Relaxed surfaces of Pd3S8 (P-1)

Miller indices refer to the conventional cell with roughly a = 6.2 Å, b = 5.7 Å, c = 5.7 Å, alpha = 90.6°, beta = 90.4°, gamma = 90.5°. A slab's termination, or an adsorbate's site, needn't be the most stable one. Unless it was free, the lattice is the bulk crystal's, which may come from another functional.

A (100) slab (6 Pd and 16 S atoms), relaxed in r2SCAN with the first 11 atoms held:
22
Lattice="5.6603 0 0 0.0233 5.6912 0 0 0 25.0257" pbc="T T F"
S 0.47 0.717 10.329
S 2.156 3.569 10.341
Pd 2.726 0.125 10.928
Pd 5.567 2.97 10.928
S 3.319 2.372 11.514
S 5.004 5.224 11.527
S 2.104 5.349 13.499
S 0.385 2.486 13.56
Pd 2.633 3.095 14.107
S 3.161 0.841 14.716
S 4.88 3.704 14.654
S 2.357 5.019 7.224
S 0.64 2.2 7.311
Pd 2.835 2.802 7.899
S 3.382 0.542 8.421
S 5.116 3.422 8.365
S 0.315 0.888 17.035
S 1.936 3.742 17.047
Pd 5.356 3.111 17.544
Pd 2.551 0.269 17.551
S 3.163 2.467 18.171
S 4.772 5.314 18.173
